Relaxed point defects in MoBe3N4 (Pmn21)

Each is one defect in a periodic cell, named by the atoms that it adds and removes. Nearby atoms may have rearranged, and its site needn't be the most stable one. Unless it was free, the lattice is the bulk crystal's, which may come from another functional.

Mo in place of one N atom (Be48Mo17N63, charge +3, atomic moments summing to 1.6 μB), loosely relaxed in r2SCAN:
128
Lattice="-5.9087 0 9.3693 5.9087 0 9.3693 -5.9087 10.2035 0" pbc="T T T"
Be 0 0.847 1.312
N -2.998 4.192 1.747
N -5.909 9.332 1.663
N -1.389 1.743 1.752
N -4.484 6.851 1.758
Be -1.586 3.471 2.209
Mo -2.961 5.965 2.319
Be -4.445 8.491 2.302
Mo 0 2.052 3.397
N -1.566 3.295 4.089
N -4.397 3.36 4.116
N -5.909 6.052 4.095
N -7.393 8.559 4.073
N -4.424 8.559 4.073
N -3.049 0.819 4.221
N -2.961 5.946 4.171
Mo -5.909 9.52 4.587
Be -3.002 4.193 4.68
Be -1.471 6.815 4.687
Be -4.469 6.87 4.679
Be -2.94 9.278 4.71
Mo 0 4.29 4.763
Be -1.951 1.875 4.884
Be 1.95 1.875 4.884
N -2.955 4.174 6.435
N -1.42 6.807 6.438
N -7.327 6.862 6.423
N -4.49 6.861 6.423
N -5.909 9.422 6.424
N -4.501 1.724 6.488
N -1.474 1.732 6.468
N 1.474 1.732 6.468
N -5.909 4.277 6.522
N -8.865 9.265 6.456
N -2.952 9.265 6.455
N -0.001 4.246 6.589
Be 0 0.958 7.003
Be -4.422 3.388 7.02
Mo -2.969 5.948 6.987
Be -5.909 6.063 7.012
Be -1.517 8.429 7.006
Be -7.379 8.488 7.002
Be -4.438 8.488 7.002
Mo -2.99 0.811 7.051
Mo 2.991 0.811 7.051
Be -1.51 3.372 7.075
Be 1.51 3.372 7.074
Be 0 6.025 7.06
N 0 0.928 8.776
N -7.449 3.386 8.79
N -4.369 3.386 8.79
N -1.538 3.356 8.807
N 1.538 3.357 8.806
N -8.854 5.931 8.839
N -2.964 5.931 8.839
N -5.909 6.039 8.781
N 0 6.02 8.809
N -10.233 8.409 8.764
N -1.584 8.408 8.763
N -7.423 8.483 8.773
N -4.394 8.484 8.773
N -2.97 0.825 8.899
N 2.97 0.825 8.898
N -5.909 0.929 8.904
Mo 0 9.239 9.177
Be -4.388 1.77 9.306
Be 4.388 1.77 9.306
Mo -5.909 4.276 9.31
Be -1.463 1.722 9.377
Be 1.463 1.722 9.375
Be -2.937 4.197 9.355
Mo 0 4.248 9.352
Be 2.937 4.197 9.355
Be -7.381 6.839 9.358
Be -4.437 6.839 9.358
Be -1.49 6.789 9.362
Be 1.49 6.789 9.362
Be -8.844 9.258 9.37
Be -2.973 9.258 9.37
Mo -5.909 9.367 9.356
N -4.52 1.743 11.122
N -2.91 4.192 11.117
N -7.334 6.833 11.124
N -4.484 6.833 11.124
N -1.425 6.851 11.127
N -8.849 9.29 11.145
N -2.968 9.29 11.144
N -1.441 1.699 11.155
N 1.441 1.699 11.154
N -5.909 4.231 11.193
N 0 4.251 11.205
N -5.909 9.362 11.218
Be -4.323 3.471 11.577
Mo -2.959 0.824 11.72
Mo 2.958 0.824 11.72
Be 0 0.88 11.743
Be -1.468 3.375 11.725
Be 1.469 3.375 11.724
Be -5.909 6.025 11.715
Mo -2.947 5.965 11.688
Be 0 6.039 11.714
Be -7.36 8.462 11.728
Be -4.457 8.462 11.728
Be -1.464 8.491 11.671
N -5.908 5.997 13.442
N 0 0.895 13.502
N -4.343 3.295 13.458
N -1.511 3.36 13.485
N -2.948 5.946 13.54
N -7.43 8.46 13.494
N -4.387 8.46 13.494
N -2.86 0.819 13.591
Be -2.907 4.193 14.049
Mo 0 4.284 14.036
Be -1.439 6.87 14.048
Be -1.397 1.725 14.084
Be 1.397 1.724 14.084
Be -4.438 6.815 14.057
Mo -5.909 9.34 14.084
Be -2.969 9.278 14.08
N -2.953 4.174 15.804
N -4.488 6.807 15.807
N -1.407 1.724 15.857
N -5.909 9.36 15.963
Be 0 0.935 16.439
Be -1.487 3.388 16.389
Mo -2.94 5.949 16.356
Be -4.391 8.429 16.376

Mo in place of one N atom (Be48Mo17N63, charge +5, atomic moments summing to 1.8 μB), loosely relaxed in r2SCAN:
128
Lattice="-5.9087 0 9.3693 5.9087 0 9.3693 -5.9087 10.2035 0" pbc="T T T"
N -2.969 4.17 1.772
N -4.479 6.826 1.779
N -5.907 9.361 1.849
N -1.4 1.748 1.914
Mo -2.95 5.957 2.334
Be -4.424 8.462 2.366
Be 0.001 0.81 2.514
Be -1.911 3.225 2.561
N -4.354 3.365 4.141
N -1.513 3.399 4.122
N -5.907 6.018 4.141
N -7.432 8.466 4.103
N -4.381 8.467 4.103
N -2.968 0.829 4.241
N 0.002 0.898 4.173
N -2.951 5.953 4.17
Be -1.434 1.721 4.703
Be 1.443 1.715 4.706
Be -2.943 4.227 4.713
Mo 0 4.29 4.716
Be -4.425 6.841 4.688
Be -1.484 6.849 4.711
Be -2.955 9.242 4.68
Mo -5.906 9.324 4.705
N -1.37 1.757 6.435
N 1.389 1.752 6.438
N -2.913 4.204 6.435
N -7.361 6.876 6.431
N -4.452 6.881 6.431
N -8.863 9.215 6.429
N -2.95 9.232 6.432
N -5.911 4.12 6.514
N -1.412 6.843 6.462
N -4.469 1.717 6.57
N 0 4.292 6.552
N -5.909 9.353 6.558
Mo -2.86 0.78 6.882
Mo 2.881 0.792 6.905
Be -4.261 3.35 6.892
Be 0.007 0.932 7.048
Mo -2.937 5.974 7.029
Be -1.459 8.483 7.034
Be -1.466 3.383 7.053
Be 1.47 3.383 7.054
Be 0 6.043 7.075
Be -5.906 6.586 7.072
Be -7.427 8.501 7.053
Be -4.387 8.51 7.054
Mo -5.919 4.461 8.408
Be -4.354 1.715 8.476
N -2.927 0.817 8.738
N 2.899 0.81 8.776
N -0.006 0.936 8.803
N -5.939 1.064 8.787
Be 4.263 1.706 8.779
N -7.471 3.389 8.78
N -4.347 3.398 8.751
N -1.525 3.376 8.807
N 1.522 3.375 8.809
N -0.001 6.025 8.826
N -5.912 6.219 8.797
N -10.329 8.495 8.805
N -7.46 8.507 8.798
N -4.36 8.504 8.799
N -1.493 8.495 8.813
N -8.863 5.954 8.875
N -2.956 5.953 8.872
Be -1.478 1.729 9.353
Be 1.457 1.724 9.365
Be -2.942 4.18 9.389
Be 2.937 4.188 9.396
Mo -0.001 4.258 9.377
Be -1.454 6.831 9.392
Be 1.452 6.832 9.392
Be -7.411 6.894 9.412
Be -4.406 6.891 9.411
Be -8.873 9.296 9.356
Be -2.955 9.293 9.368
Mo -5.91 9.378 9.351
Mo -0.001 9.394 9.381
Mo -5.865 2.631 10.14
N -1.441 1.712 11.145
N -2.946 4.171 11.138
N -1.432 6.825 11.149
N -7.327 6.86 11.14
N -4.489 6.864 11.14
N -8.879 9.273 11.125
N -2.937 9.279 11.14
N 1.445 1.714 11.154
N -5.909 9.38 11.21
N -4.497 1.768 11.319
N 0 4.254 11.257
Mo -2.936 0.798 11.716
Mo 2.942 0.806 11.732
Be 0.001 0.909 11.721
Be -1.45 3.357 11.699
Be 1.457 3.358 11.708
Mo -2.961 5.959 11.705
Be 0 6.026 11.727
Be -7.403 8.514 11.714
Be -4.416 8.517 11.717
Be -1.482 8.462 11.737
Be -5.908 6.473 11.858
Be -3.95 3.222 11.977
N 0.004 0.937 13.505
N -4.384 3.405 13.514
N -1.556 3.369 13.498
N -5.907 6.025 13.459
N -2.957 5.954 13.542
N -7.428 8.47 13.474
N -4.389 8.47 13.476
N -2.942 0.82 13.583
Be -1.475 1.71 14.032
Be 1.468 1.712 14.038
Mo -0.002 4.244 13.965
Be -2.95 9.234 14.05
Mo -5.909 9.364 14.037
Be -2.958 4.232 14.096
Be -4.425 6.847 14.083
Be -1.48 6.841 14.057
N -1.458 1.711 15.848
N -2.985 4.2 15.817
N -4.495 6.838 15.831
N -5.912 9.396 15.907
Be -0.034 0.899 16.285
Be -1.65 3.311 16.271
Mo -2.969 5.973 16.4
Be -4.449 8.481 16.402

Mo in place of one N atom (Be48Mo17N63, charge +7), loosely relaxed in r2SCAN:
128
Lattice="-5.9087 0 9.3693 5.9087 0 9.3693 -5.9087 10.2035 0" pbc="T T T"
Be 0 0.892 1.276
N -1.395 1.871 1.729
N -3.088 4.24 1.7
N -4.492 6.863 1.75
N -5.909 9.396 1.671
Mo -2.971 5.998 2.302
Be -4.462 8.496 2.29
Be -2.07 3.284 2.377
Mo -0.001 2.316 3.213
N -1.557 3.387 3.99
N -2.984 0.84 4.137
N -4.395 3.373 4.112
N -5.909 6.014 4.113
N -2.96 5.953 4.146
N -7.422 8.483 4.074
N -4.397 8.484 4.073
N 0 1.02 4.361
Be -3.002 4.247 4.666
Be -4.42 6.825 4.669
Be -1.51 6.865 4.69
Mo -5.91 9.301 4.681
Be -2.948 9.267 4.69
Be -1.787 1.8 4.847
Be 1.786 1.8 4.847
Mo -0.001 4.38 4.766
N -2.919 4.175 6.389
N -1.421 6.824 6.421
N -7.357 6.864 6.405
N -4.462 6.864 6.406
N -8.866 9.282 6.436
N -2.951 9.282 6.435
N -4.477 1.703 6.458
N -1.463 1.744 6.47
N 1.462 1.743 6.47
N -5.909 9.292 6.482
N -5.909 4.22 6.583
N -0.001 4.279 6.571
Be -4.26 3.307 6.914
Mo -2.944 5.955 6.99
Be -5.909 6.334 6.991
Be -7.435 8.481 7.035
Be -4.382 8.481 7.035
Be -1.504 8.454 6.998
Mo -2.969 0.808 7.06
Mo 2.968 0.807 7.06
Be -0.001 1.023 7.053
Be -1.504 3.372 7.064
Be 1.504 3.371 7.063
Be -0.001 6.063 7.069
Mo -5.909 4.293 8.504
N 0 0.929 8.769
N -7.478 3.405 8.795
N -4.34 3.406 8.794
N -1.525 3.365 8.788
N 1.524 3.365 8.787
N -8.867 5.949 8.826
N -2.953 5.949 8.826
N 0 6.028 8.8
N -5.909 6.088 8.79
N -10.247 8.424 8.754
N -1.571 8.423 8.754
N -7.434 8.486 8.771
N -4.383 8.487 8.77
N -2.976 0.832 8.91
N 2.975 0.833 8.91
N -5.909 0.962 8.903
Mo -0.001 9.262 9.172
Be -4.39 1.798 9.28
Be 4.389 1.797 9.279
Be -2.921 4.223 9.338
Be 2.92 4.223 9.338
Mo 0 4.26 9.338
Be -1.475 6.807 9.346
Be 1.474 6.807 9.346
Mo -5.909 9.364 9.337
Be -1.449 1.724 9.353
Be 1.449 1.724 9.354
Be -7.389 6.848 9.357
Be -4.429 6.849 9.357
Be -8.85 9.253 9.354
Be -2.968 9.253 9.354
N -1.431 1.698 11.147
N 1.432 1.698 11.147
N -4.514 1.87 11.1
N -2.822 4.24 11.069
N -7.333 6.859 11.1
N -4.484 6.861 11.1
N -1.418 6.864 11.118
N -8.858 9.27 11.125
N -2.959 9.271 11.125
N -0.001 4.265 11.209
N -5.909 9.366 11.198
Mo -2.936 0.803 11.657
Mo 2.937 0.803 11.658
Be 0 0.861 11.734
Be -3.841 3.284 11.747
Be -1.399 3.388 11.693
Be 1.398 3.388 11.693
Mo -2.938 5.998 11.672
Be -0.001 6.028 11.686
Be -7.38 8.509 11.711
Be -4.438 8.509 11.711
Be -1.447 8.497 11.66
Be -5.909 6.475 11.798
N -4.354 3.388 13.359
N -5.909 6.039 13.397
N -2.927 0.84 13.505
N 0 0.905 13.485
N -1.514 3.373 13.481
N -2.951 5.954 13.515
N -7.432 8.482 13.475
N -4.386 8.483 13.475
Be -1.423 1.709 14.049
Be 1.422 1.709 14.049
Be -2.908 4.248 14.035
Mo 0 4.269 14.01
Be -1.49 6.825 14.038
Be -4.399 6.865 14.06
Be -2.962 9.267 14.06
Mo -5.909 9.356 14.075
N -1.432 1.703 15.826
N -2.989 4.175 15.758
N -4.489 6.823 15.791
N -5.909 9.376 15.952
Be -1.649 3.306 16.282
Be -0.001 0.93 16.407
Mo -2.966 5.954 16.359
Be -4.405 8.454 16.367

Mo in place of one N atom (Be48Mo17N63, charge -1), loosely relaxed in r2SCAN:
128
Lattice="-5.9087 0 9.3693 5.9087 0 9.3693 -5.9087 10.2035 0" pbc="T T T"
N -1.301 1.627 1.773
N -2.913 4.139 1.771
N -4.458 6.789 1.776
N -5.955 9.163 2.021
Be -1.406 3.378 2.349
Mo -2.927 5.917 2.324
Be -4.427 8.429 2.395
Be -0.157 0.51 2.554
N -4.373 3.371 4.138
N -1.507 3.354 4.089
N -5.888 5.996 4.148
N -0.013 0.849 4.189
N -2.929 5.925 4.187
N -7.475 8.406 4.153
N -4.344 8.43 4.151
N -2.956 0.822 4.254
Be 1.481 1.706 4.621
Be -2.966 9.338 4.637
Be -1.437 1.724 4.68
Be -2.927 4.166 4.692
Mo 0.001 4.273 4.694
Be -4.397 6.81 4.714
Be -1.47 6.847 4.687
Mo -5.913 9.27 4.695
N 1.426 1.743 6.442
N -1.33 1.763 6.422
N -2.926 4.182 6.444
N -8.843 9.173 6.428
N -4.482 1.735 6.514
N 0.006 4.289 6.547
N -7.314 6.805 6.475
N -4.467 6.831 6.471
N -1.401 6.872 6.461
N -2.938 9.286 6.451
N -5.915 4.261 6.632
N -5.895 9.344 6.558
Mo -2.844 0.77 6.795
Mo 2.934 0.84 6.99
Be 0.034 0.922 7.033
Be -4.348 3.404 7.007
Be -1.463 3.378 7.035
Be 1.476 3.375 7.036
Mo -2.924 5.963 7.018
Be 0.006 6.049 7.052
Be -5.892 6.084 7.095
Be -7.38 8.438 7.051
Be -4.399 8.476 7.051
Be -1.442 8.512 7.07
Be -4.327 1.681 8.374
N -2.84 0.772 8.646
N -5.886 0.985 8.69
N 0.014 0.934 8.797
N -4.281 3.29 8.779
N -1.517 3.379 8.779
N 1.516 3.373 8.794
N 0.017 6.048 8.803
N -5.862 6.115 8.841
N -10.278 8.497 8.787
N -7.437 8.469 8.795
N -4.346 8.499 8.805
N 2.945 0.834 8.866
N -8.859 5.937 8.863
N -2.928 5.963 8.857
N -1.466 8.556 8.87
Mo -5.984 4.231 9.041
Be -1.475 1.737 9.345
Be 4.358 1.708 9.279
Mo -5.901 9.367 9.34
Be 1.466 1.732 9.397
Be -2.939 4.154 9.389
Be 2.92 4.177 9.388
Mo -0.002 4.273 9.355
Be -7.332 6.839 9.382
Be 1.477 6.846 9.387
Be -4.441 6.852 9.398
Be -1.425 6.882 9.387
Be -8.86 9.272 9.357
Be -2.928 9.294 9.402
Mo 0.091 9.432 9.479
Mo -5.278 2.074 10.446
N 1.425 1.741 11.147
N -1.491 1.772 11.09
N -5.832 4.128 11.11
N -2.881 4.246 11.141
N -7.316 6.816 11.136
N -4.486 6.845 11.14
N -1.393 6.801 11.139
N -8.933 9.293 11.111
N 0.024 4.263 11.205
N -2.959 9.255 11.178
N -5.935 9.38 11.194
Mo -3.11 0.916 11.534
Mo 2.967 0.826 11.708
Be -0.054 0.953 11.689
Be -1.47 3.374 11.703
Be 1.497 3.359 11.724
Be -5.882 5.971 11.664
Mo -2.936 5.994 11.719
Be 0.024 6 11.732
Be -7.444 8.516 11.69
Be -4.453 8.478 11.714
Be -4.304 3.673 11.849
Be -1.497 8.409 11.775
N -3.025 0.867 13.464
N -0.02 0.945 13.462
N -4.358 3.416 13.511
N -1.517 3.388 13.493
N -5.912 6.016 13.465
N -7.459 8.481 13.452
N -4.4 8.46 13.467
N -2.954 5.941 13.587
Be -1.549 1.703 13.976
Be 1.454 1.724 14.05
Mo -5.931 9.37 13.988
Be -2.944 4.201 14.089
Mo 0.003 4.246 14.094
Be -4.443 6.829 14.065
Be -1.479 6.796 14.097
Be -2.967 9.221 14.05
N -1.452 1.726 15.776
N -2.965 4.177 15.828
N -4.493 6.835 15.822
N -5.905 9.382 15.847
Be -0.042 0.9 16.311
Be -1.548 3.347 16.354
Mo -2.96 5.948 16.384
Be -4.441 8.474 16.404
N -1.642 3.339 18.125

Mo in place of one N atom (Be48Mo17N63, charge -3), loosely relaxed in r2SCAN:
128
Lattice="-5.9087 0 9.3693 5.9087 0 9.3693 -5.9087 10.2035 0" pbc="T T T"
N -1.312 1.637 1.786
N -2.907 4.131 1.787
N -4.473 6.799 1.78
N -5.956 9.185 2.007
Be -1.383 3.404 2.338
Mo -2.929 5.919 2.303
Be -4.431 8.441 2.384
Be -0.172 0.531 2.548
N -1.512 3.349 4.096
N -7.479 8.41 4.145
N -4.341 8.435 4.142
N -0.008 0.855 4.185
N -4.363 3.342 4.151
N -2.939 5.921 4.178
N -5.902 6.019 4.164
N -2.949 0.808 4.29
Be 1.489 1.711 4.626
Be -2.97 9.348 4.632
Be -1.427 1.725 4.693
Be -2.936 4.157 4.689
Mo 0.002 4.275 4.67
Be -4.408 6.808 4.706
Be -1.483 6.841 4.677
Mo -5.917 9.271 4.684
N 1.429 1.745 6.443
N -1.307 1.77 6.426
N -2.919 4.17 6.45
N -8.844 9.144 6.433
N -4.486 1.741 6.528
N 0.008 4.289 6.536
N -7.3 6.811 6.474
N -4.462 6.843 6.465
N -1.406 6.868 6.46
N -2.943 9.282 6.452
N -5.895 9.347 6.556
Mo -2.85 0.765 6.714
N -5.893 4.271 6.674
Mo 2.947 0.845 6.988
Be 0.036 0.922 7.035
Be -4.333 3.395 7.041
Be -1.446 3.372 7.037
Be 1.482 3.38 7.041
Mo -2.931 5.952 7.007
Be 0 6.033 7.049
Be -5.883 6.11 7.095
Be -7.381 8.433 7.052
Be -4.401 8.481 7.053
Be -1.449 8.508 7.064
Be -4.265 1.647 8.411
N -2.828 0.759 8.614
N -5.863 0.982 8.704
N 0.019 0.931 8.803
N -4.25 3.251 8.814
N -1.507 3.369 8.788
N 1.521 3.368 8.804
N 0.014 6.046 8.809
N -5.895 6.169 8.828
N -10.284 8.497 8.785
N -7.453 8.475 8.798
N -4.334 8.497 8.808
N 2.946 0.82 8.873
Mo -5.933 4.28 8.864
N -8.867 5.944 8.854
N -2.938 5.948 8.859
N -1.47 8.536 8.863
Be -1.495 1.713 9.322
Be 4.314 1.744 9.288
Be -8.866 9.308 9.333
Mo -5.903 9.356 9.324
Be 1.47 1.73 9.408
Be -2.934 4.141 9.406
Be 2.954 4.167 9.386
Mo 0.006 4.27 9.363
Be -7.361 6.839 9.379
Be 1.484 6.844 9.383
Be -4.45 6.851 9.393
Be -1.433 6.868 9.391
Be -2.927 9.295 9.41
Mo 0.074 9.435 9.455
Mo -5.335 2.118 10.426
N -1.495 1.761 11.087
N -5.812 4.137 11.122
N -7.309 6.817 11.144
N -4.494 6.847 11.136
N -1.391 6.8 11.142
N -8.935 9.312 11.107
N 1.416 1.738 11.153
N -2.871 4.24 11.155
N 0.029 4.26 11.224
N -2.961 9.248 11.184
N -5.938 9.378 11.193
Mo -3.131 0.94 11.503
Be -5.878 5.917 11.629
Mo 2.965 0.827 11.726
Be -0.053 0.949 11.687
Be -1.467 3.368 11.737
Be 1.502 3.351 11.75
Mo -2.948 5.997 11.723
Be -7.444 8.516 11.685
Be -4.455 8.477 11.712
Be 0.021 6 11.753
Be -1.501 8.414 11.768
Be -4.317 3.691 11.856
N -3.028 0.87 13.443
N -0.019 0.945 13.466
N -4.347 3.404 13.519
N -1.528 3.378 13.497
N -5.917 6.028 13.463
N -7.471 8.481 13.454
N -4.397 8.457 13.468
N -2.961 5.946 13.595
Be -1.556 1.722 13.981
Mo -5.931 9.368 13.98
Be 1.462 1.722 14.071
Be -2.93 4.183 14.103
Mo 0.016 4.251 14.112
Be -4.454 6.828 14.07
Be -1.471 6.8 14.099
Be -2.966 9.213 14.058
N -1.436 1.72 15.778
N -2.96 4.172 15.84
N -4.52 6.837 15.826
N -5.909 9.386 15.847
Be -0.03 0.903 16.318
Be -1.557 3.344 16.416
Mo -2.961 5.959 16.353
Be -4.446 8.467 16.399
N -1.658 3.316 18.123

Mo in place of one N atom (Be48Mo17N63, charge +2, atomic moments summing to 0.8 μB), loosely relaxed in r2SCAN:
128
Lattice="-5.9087 0 9.3693 5.9087 0 9.3693 -5.9087 10.2035 0" pbc="T T T"
Be 0 0.852 1.302
N -1.396 1.739 1.732
N -5.909 9.331 1.657
N -2.993 4.191 1.75
N -4.482 6.853 1.758
Be -1.581 3.457 2.229
Mo -2.961 5.964 2.323
Be -4.437 8.499 2.312
Mo 0 2.036 3.399
N -1.568 3.283 4.091
N -4.402 3.366 4.116
N -5.908 6.064 4.092
N -7.398 8.576 4.067
N -4.42 8.576 4.067
N -2.96 5.946 4.171
N -3.108 0.812 4.262
Mo -5.909 9.566 4.575
Be -2.993 4.166 4.685
Mo 0 4.271 4.745
Be -1.463 6.81 4.685
Be -4.477 6.898 4.676
Be -2.934 9.276 4.71
Be -1.887 1.779 4.835
Be 1.886 1.779 4.835
N -2.955 4.175 6.437
N -1.419 6.805 6.438
N -7.325 6.865 6.423
N -4.492 6.865 6.423
N -5.909 9.439 6.426
N -4.514 1.74 6.496
N -1.468 1.725 6.467
N 1.467 1.725 6.466
N -5.909 4.288 6.523
N -8.866 9.259 6.457
N -2.951 9.259 6.456
N -0.001 4.238 6.585
Mo -2.996 0.817 7.027
Mo 2.996 0.818 7.026
Be 0 0.949 7.005
Be -4.425 3.392 7.022
Mo -2.97 5.949 6.983
Be -5.909 6.066 7.014
Be -1.52 8.43 7.005
Be -7.371 8.5 6.992
Be -4.446 8.499 6.992
Be -1.503 3.369 7.065
Be 1.503 3.369 7.064
Be 0 6.011 7.053
N 0 0.933 8.791
N -7.447 3.391 8.79
N -4.371 3.391 8.79
N -1.541 3.355 8.807
N 1.541 3.356 8.807
N -8.853 5.933 8.838
N -2.965 5.932 8.838
N -5.909 6.042 8.784
N 0 6.019 8.808
N -10.231 8.41 8.762
N -1.586 8.409 8.762
N -7.423 8.488 8.774
N -4.394 8.488 8.774
N -2.965 0.829 8.875
N 2.966 0.829 8.875
N -5.909 0.929 8.9
Mo 0 9.241 9.175
Be -4.38 1.77 9.306
Be 4.38 1.77 9.306
Mo 0 4.244 9.349
Mo -5.909 4.278 9.317
Be -1.476 1.718 9.382
Be 1.476 1.718 9.381
Be -2.939 4.198 9.358
Be 2.939 4.198 9.358
Be -7.381 6.844 9.358
Be -4.436 6.843 9.358
Be -1.491 6.792 9.363
Be 1.492 6.792 9.363
Be -8.845 9.272 9.366
Be -2.972 9.272 9.366
Mo -5.909 9.372 9.359
N -4.513 1.739 11.101
N -2.915 4.191 11.12
N -7.334 6.837 11.125
N -4.483 6.837 11.125
N -1.426 6.853 11.127
N -8.853 9.298 11.142
N -2.964 9.298 11.141
N -1.46 1.698 11.167
N 1.46 1.698 11.166
N -5.909 4.23 11.197
N 0 4.25 11.201
N -5.909 9.365 11.222
Be -4.327 3.458 11.597
Be 0 0.886 11.748
Be -1.472 3.371 11.727
Be 1.473 3.371 11.726
Be -5.909 6.03 11.72
Mo -2.947 5.964 11.692
Be 0 6.047 11.714
Be -7.365 8.468 11.729
Be -4.452 8.467 11.729
Be -1.472 8.499 11.681
Mo -2.973 0.822 11.755
Mo 2.973 0.822 11.755
N -5.908 5.996 13.442
N 0 0.897 13.502
N -4.341 3.283 13.461
N -1.506 3.366 13.485
N -2.95 5.946 13.54
N -7.424 8.453 13.493
N -4.393 8.453 13.493
N -2.801 0.812 13.63
Mo 0 4.294 14.036
Be -1.431 6.898 14.046
Be -1.393 1.724 14.095
Be 1.394 1.724 14.096
Be -2.916 4.166 14.054
Be -4.446 6.81 14.054
Mo -5.909 9.344 14.082
Be -2.975 9.276 14.08
N -2.953 4.175 15.806
N -4.49 6.805 15.807
N -1.394 1.74 15.865
N -5.909 9.361 15.962
Be 0 0.944 16.445
Be -1.483 3.392 16.39
Mo -2.939 5.95 16.352
Be -4.389 8.43 16.375

Mo in place of one N atom (Be48Mo17N63, charge +4, atomic moments summing to 2.6 μB), loosely relaxed in r2SCAN:
128
Lattice="-5.9087 0 9.3693 5.9087 0 9.3693 -5.9087 10.2035 0" pbc="T T T"
Be 0 0.839 1.24
N -5.909 9.33 1.646
N -1.377 1.735 1.75
N -2.982 4.184 1.757
N -4.481 6.845 1.764
Be -1.546 3.483 2.194
Mo -2.957 5.96 2.318
Be -4.446 8.486 2.299
Mo 0 1.91 3.35
N -1.485 3.276 4.085
N -4.379 3.361 4.12
N -5.908 6.043 4.103
N -7.394 8.543 4.072
N -4.424 8.544 4.072
N -3.031 0.827 4.214
N -2.951 5.939 4.175
Mo -5.909 9.497 4.591
Be -3.024 4.228 4.694
Be -1.491 6.838 4.7
Be -4.465 6.86 4.683
Be -2.947 9.28 4.709
Mo 0 4.309 4.756
Be -1.962 1.889 4.907
Be 1.961 1.888 4.907
N -2.947 4.173 6.429
N -1.425 6.814 6.443
N -7.331 6.858 6.426
N -4.486 6.857 6.426
N -5.909 9.416 6.429
N -4.494 1.72 6.488
N -1.468 1.74 6.47
N 1.468 1.74 6.47
N -5.909 4.274 6.513
N -8.861 9.269 6.455
N -2.956 9.269 6.455
N -0.001 4.283 6.564
Be 0 0.959 7.009
Be -4.415 3.385 7.014
Mo -2.969 5.949 6.997
Be -5.909 6.066 7.008
Be -1.522 8.434 7.006
Be -7.378 8.486 7.008
Be -4.439 8.485 7.008
Mo -2.984 0.81 7.055
Mo 2.985 0.81 7.054
Be -1.524 3.375 7.082
Be 1.524 3.374 7.081
Be 0 6.061 7.076
N 0 0.928 8.776
N -7.452 3.387 8.783
N -4.366 3.387 8.783
N -1.532 3.362 8.807
N 1.532 3.362 8.806
N -8.852 5.929 8.847
N -2.966 5.929 8.847
N -5.909 6.045 8.776
N 0 6.021 8.815
N -10.228 8.402 8.764
N -1.589 8.402 8.764
N -7.423 8.483 8.776
N -4.394 8.483 8.776
N -2.97 0.825 8.902
N 2.97 0.825 8.901
N -5.909 0.929 8.893
Mo 0 9.226 9.159
Be -4.386 1.774 9.281
Be 4.386 1.774 9.282
Mo -5.909 4.282 9.291
Be -1.456 1.723 9.374
Be 1.457 1.723 9.373
Be -2.939 4.194 9.359
Be 2.938 4.194 9.359
Mo 0 4.253 9.368
Be -7.379 6.842 9.36
Be -4.438 6.842 9.36
Be -1.491 6.787 9.368
Be 1.491 6.787 9.368
Be -8.841 9.255 9.369
Be -2.976 9.256 9.369
Mo -5.909 9.369 9.358
N -4.532 1.735 11.12
N -2.926 4.184 11.126
N -7.33 6.834 11.133
N -4.487 6.834 11.133
N -1.428 6.845 11.133
N -8.848 9.288 11.148
N -2.969 9.288 11.147
N -1.441 1.698 11.155
N 1.441 1.698 11.154
N 0 4.247 11.22
N -5.909 4.259 11.171
N -5.909 9.363 11.22
Be -4.362 3.483 11.562
Mo -2.955 0.82 11.711
Mo 2.955 0.82 11.71
Be 0 0.878 11.743
Be -1.478 3.374 11.729
Be 1.478 3.373 11.729
Be -5.909 6.021 11.701
Mo -2.952 5.96 11.688
Be 0 6.035 11.719
Be -7.356 8.464 11.732
Be -4.461 8.464 11.732
Be -1.462 8.486 11.669
N 0 0.9 13.504
N -4.424 3.276 13.454
N -1.53 3.36 13.489
N -2.958 5.939 13.545
N -5.908 6.012 13.48
N -7.432 8.47 13.498
N -4.385 8.471 13.497
N -2.878 0.827 13.583
Mo 0 4.277 14.031
Be -1.399 1.727 14.083
Be 1.4 1.727 14.083
Be -2.885 4.228 14.063
Be -4.418 6.838 14.069
Be -1.444 6.861 14.052
Mo -5.909 9.346 14.088
Be -2.961 9.28 14.079
N -2.961 4.174 15.798
N -4.484 6.814 15.813
N -1.414 1.72 15.857
N -5.909 9.36 15.968
Be 0 0.935 16.434
Be -1.493 3.385 16.383
Mo -2.939 5.949 16.366
Be -4.386 8.434 16.376
